Relaxed structures from a DFT study of CFO adsorbed on Ru(0001)

They can include metastable forms and reference structures, such as a clean host or a free molecule. Learned potentials proposed many of the starting structures, and made any amorphous part.

A slab (CFORu64), relaxed in rev-vdW-DF2 with the first 32 atoms held:
67
Lattice="10.8425 0 0 -5.4212 9.3898 0 0 0 22.5" pbc="T T F"
Ru 0 1.565 6
Ru 2.711 1.565 6
Ru 5.421 1.565 6
Ru 8.132 1.565 6
Ru -1.355 3.912 6
Ru 1.355 3.912 6
Ru 4.066 3.912 6
Ru 6.777 3.912 6
Ru -2.711 6.26 6
Ru 0 6.26 6
Ru 2.711 6.26 6
Ru 5.421 6.26 6
Ru -4.066 8.607 6
Ru -1.355 8.607 6
Ru 1.355 8.607 6
Ru 4.066 8.607 6
Ru 1.355 0.783 8.138
Ru 4.066 0.783 8.138
Ru 6.777 0.783 8.138
Ru 9.487 0.783 8.138
Ru 0 3.13 8.138
Ru 2.711 3.13 8.138
Ru 5.421 3.13 8.138
Ru 8.132 3.13 8.138
Ru -1.355 5.477 8.138
Ru 1.355 5.477 8.138
Ru 4.066 5.477 8.138
Ru 6.777 5.477 8.138
Ru -2.711 7.825 8.138
Ru 0 7.825 8.138
Ru 2.711 7.825 8.138
Ru 5.421 7.825 8.138
Ru -1.347 8.593 10.243
Ru 0.008 1.562 10.271
Ru 2.725 1.557 10.267
Ru 5.43 1.558 10.254
Ru 8.138 1.561 10.272
Ru -1.347 3.905 10.274
Ru 1.36 3.918 10.275
Ru 4.067 3.912 10.269
Ru 6.785 3.912 10.274
Ru -2.707 6.255 10.27
Ru 0.009 6.255 10.275
Ru 2.717 6.257 10.267
Ru 5.423 6.255 10.269
Ru -4.054 8.606 10.272
Ru 1.357 8.606 10.267
Ru 4.071 8.604 10.268
Ru 1.329 0.757 12.325
Ru 6.787 0.782 12.332
Ru 9.484 0.781 12.331
Ru -0.015 3.134 12.327
Ru 5.46 3.148 12.318
Ru 8.14 3.126 12.334
Ru -1.352 5.474 12.331
Ru 1.349 5.501 12.331
Ru 4.076 5.499 12.33
Ru 6.778 5.479 12.329
Ru -2.712 7.814 12.326
Ru 0.004 7.827 12.327
Ru 2.711 7.827 12.333
Ru 5.419 7.822 12.33
Ru 4.057 0.79 12.411
Ru 2.709 3.133 12.358
C 3.651 1.513 14.245
O 3.033 2.585 14.44
F 4.027 0.877 15.377

A slab (CFORu64), relaxed in rev-vdW-DF2 with the first 32 atoms held:
67
Lattice="10.8425 0 0 -5.4212 9.3898 0 0 0 22.5" pbc="T T F"
Ru 0 1.565 6
Ru 2.711 1.565 6
Ru 5.421 1.565 6
Ru 8.132 1.565 6
Ru -1.355 3.912 6
Ru 1.355 3.912 6
Ru 4.066 3.912 6
Ru 6.777 3.912 6
Ru -2.711 6.26 6
Ru 0 6.26 6
Ru 2.711 6.26 6
Ru 5.421 6.26 6
Ru -4.066 8.607 6
Ru -1.355 8.607 6
Ru 1.355 8.607 6
Ru 4.066 8.607 6
Ru 1.355 0.783 8.138
Ru 4.066 0.783 8.138
Ru 6.777 0.783 8.138
Ru 9.487 0.783 8.138
Ru 0 3.13 8.138
Ru 2.711 3.13 8.138
Ru 5.421 3.13 8.138
Ru 8.132 3.13 8.138
Ru -1.355 5.477 8.138
Ru 1.355 5.477 8.138
Ru 4.066 5.477 8.138
Ru 6.777 5.477 8.138
Ru -2.711 7.825 8.138
Ru 0 7.825 8.138
Ru 2.711 7.825 8.138
Ru 5.421 7.825 8.138
Ru 0.001 1.566 10.265
Ru 2.723 1.562 10.268
Ru 5.425 1.558 10.273
Ru 8.143 1.563 10.267
Ru -1.351 3.904 10.267
Ru 1.375 3.915 10.271
Ru 4.071 3.914 10.275
Ru 6.787 3.909 10.258
Ru -2.705 6.255 10.266
Ru 0.009 6.259 10.268
Ru 2.721 6.254 10.271
Ru 5.431 6.256 10.272
Ru -4.061 8.604 10.267
Ru -1.35 8.602 10.265
Ru 1.357 8.602 10.274
Ru 4.072 8.607 10.26
Ru 1.36 0.776 12.328
Ru 4.05 0.776 12.329
Ru 2.724 3.124 12.332
Ru 5.396 3.141 12.324
Ru 0.039 3.152 12.324
Ru -1.354 5.481 12.328
Ru 1.362 5.486 12.33
Ru 4.079 5.485 12.334
Ru 6.789 5.464 12.329
Ru -2.713 7.822 12.332
Ru -0.011 7.809 12.329
Ru 2.711 7.787 12.326
Ru 5.421 7.841 12.329
Ru 6.757 0.767 12.355
Ru 9.526 0.786 12.39
Ru 8.157 3.156 12.39
C 8.476 1.75 13.997
O 7.399 1.135 14.326
F 9.2 2.174 15.081

A slab (CFORu64), relaxed in rev-vdW-DF2 with the first 32 atoms held:
67
Lattice="10.8425 0 0 -5.4212 9.3898 0 0 0 22.5" pbc="T T F"
Ru 0 1.565 6
Ru 2.711 1.565 6
Ru 5.421 1.565 6
Ru 8.132 1.565 6
Ru -1.355 3.912 6
Ru 1.355 3.912 6
Ru 4.066 3.912 6
Ru 6.777 3.912 6
Ru -2.711 6.26 6
Ru 0 6.26 6
Ru 2.711 6.26 6
Ru 5.421 6.26 6
Ru -4.066 8.607 6
Ru -1.355 8.607 6
Ru 1.355 8.607 6
Ru 4.066 8.607 6
Ru 1.355 0.783 8.138
Ru 4.066 0.783 8.138
Ru 6.777 0.783 8.138
Ru 9.487 0.783 8.138
Ru 0 3.13 8.138
Ru 2.711 3.13 8.138
Ru 5.421 3.13 8.138
Ru 8.132 3.13 8.138
Ru -1.355 5.477 8.138
Ru 1.355 5.477 8.138
Ru 4.066 5.477 8.138
Ru 6.777 5.477 8.138
Ru -2.711 7.825 8.138
Ru 0 7.825 8.138
Ru 2.711 7.825 8.138
Ru 5.421 7.825 8.138
Ru -2.696 6.266 10.245
Ru 0.007 1.56 10.269
Ru 2.717 1.559 10.267
Ru 5.421 1.555 10.276
Ru 8.136 1.563 10.272
Ru -1.354 3.911 10.272
Ru 1.365 3.906 10.27
Ru 4.073 3.902 10.268
Ru 6.782 3.917 10.266
Ru 0.011 6.253 10.272
Ru 2.712 6.256 10.277
Ru 5.432 6.26 10.254
Ru -4.059 8.598 10.265
Ru -1.349 8.605 10.275
Ru 1.365 8.607 10.273
Ru 4.074 8.603 10.273
Ru 1.356 0.779 12.334
Ru 4.052 0.759 12.331
Ru 6.784 0.76 12.328
Ru 9.492 0.777 12.332
Ru 0.007 3.125 12.332
Ru 2.692 3.122 12.33
Ru 8.167 3.115 12.325
Ru -1.344 5.477 12.325
Ru 1.355 5.471 12.331
Ru 4.038 5.497 12.318
Ru -2.71 7.824 12.331
Ru 0.005 7.822 12.332
Ru 2.714 7.83 12.334
Ru 5.419 7.828 12.333
Ru 5.423 3.122 12.36
Ru 6.778 5.461 12.409
C 6.37 4.742 14.247
O 5.754 3.669 14.441
F 6.737 5.38 15.381

A slab (CFORu64), relaxed in rev-vdW-DF2 with the first 32 atoms held:
67
Lattice="10.8425 0 0 -5.4212 9.3898 0 0 0 22.5" pbc="T T F"
Ru 0 1.565 6
Ru 2.711 1.565 6
Ru 5.421 1.565 6
Ru 8.132 1.565 6
Ru -1.355 3.912 6
Ru 1.355 3.912 6
Ru 4.066 3.912 6
Ru 6.777 3.912 6
Ru -2.711 6.26 6
Ru 0 6.26 6
Ru 2.711 6.26 6
Ru 5.421 6.26 6
Ru -4.066 8.607 6
Ru -1.355 8.607 6
Ru 1.355 8.607 6
Ru 4.066 8.607 6
Ru 1.355 0.783 8.138
Ru 4.066 0.783 8.138
Ru 6.777 0.783 8.138
Ru 9.487 0.783 8.138
Ru 0 3.13 8.138
Ru 2.711 3.13 8.138
Ru 5.421 3.13 8.138
Ru 8.132 3.13 8.138
Ru -1.355 5.477 8.138
Ru 1.355 5.477 8.138
Ru 4.066 5.477 8.138
Ru 6.777 5.477 8.138
Ru -2.711 7.825 8.138
Ru 0 7.825 8.138
Ru 2.711 7.825 8.138
Ru 5.421 7.825 8.138
Ru -1.357 3.914 10.248
Ru 0.006 1.557 10.261
Ru 2.704 1.564 10.27
Ru 5.426 1.555 10.274
Ru 8.145 1.561 10.268
Ru 1.368 3.913 10.253
Ru 4.073 3.906 10.277
Ru 6.782 3.905 10.273
Ru 0.006 6.249 10.264
Ru -2.7 6.258 10.285
Ru 2.714 6.255 10.277
Ru 5.427 6.256 10.275
Ru -4.063 8.608 10.273
Ru -1.346 8.604 10.264
Ru 1.359 8.602 10.27
Ru 4.071 8.604 10.274
Ru 4.093 0.793 12.322
Ru 6.788 0.777 12.334
Ru 9.461 0.761 12.327
Ru 5.425 3.124 12.327
Ru 8.114 3.131 12.326
Ru 2.743 3.154 12.327
Ru -1.359 5.483 12.33
Ru 1.371 5.493 12.334
Ru 4.066 5.471 12.336
Ru 6.779 5.469 12.329
Ru -2.703 7.793 12.322
Ru 0.006 7.817 12.333
Ru 2.707 7.824 12.331
Ru 5.413 7.794 12.328
Ru 1.372 0.756 12.352
Ru -0.008 3.141 12.435
F 1.635 0.538 14.276
C -0.05 3.138 14.331
O -0.079 3.136 15.486
